Relaxed structures: PtO2 on WSeTe

In the stack, the two sheets are strained by up to about 3% to share a cell.

The stack (O18Pt9Se7Te7W7), relaxed in r2SCAN+rVV10:
48
Lattice="9.2015 0 0 -4.6007 7.9687 0 0 0 22.5559" pbc="T T F"
Se 3.944 0.76 7.02
Se 0.657 1.897 7.021
Se 6.572 3.035 7.02
Se 3.287 4.174 7.02
Se 0 5.312 7.021
Se -3.287 6.451 7.02
Se 2.63 7.59 7.02
W 0 0 8.617
W 5.915 1.137 8.615
W 2.628 2.276 8.615
W -0.656 3.415 8.615
W 5.259 4.554 8.615
W 1.972 5.694 8.614
W -1.314 6.83 8.614
Te 3.94 0.757 10.45
Te 6.573 3.03 10.447
Te 3.285 4.179 10.445
Te 0.656 1.899 10.453
Te 0.001 5.314 10.452
Te -3.28 6.452 10.45
Te 2.63 7.588 10.452
O 1.846 1.054 13.621
O 4.915 1.056 13.625
O 7.978 1.057 13.62
O 0.31 3.712 13.621
O 3.378 3.708 13.631
O 6.443 3.717 13.629
O -1.225 6.369 13.621
O 1.842 6.365 13.622
O 4.906 6.367 13.625
Pt 0.31 0.171 14.606
Pt 3.377 0.17 14.607
Pt 6.445 0.17 14.607
Pt -1.223 2.826 14.607
Pt 1.842 2.825 14.609
Pt 4.911 2.826 14.612
Pt -2.757 5.484 14.609
Pt 0.309 5.482 14.607
Pt 3.376 5.483 14.61
O 0.308 1.94 15.59
O 3.376 1.94 15.591
O 6.447 1.939 15.591
O -1.224 4.597 15.591
O 1.841 4.596 15.591
O 4.911 4.599 15.592
O -2.757 7.257 15.591
O 0.311 7.253 15.591
O 3.379 7.254 15.591
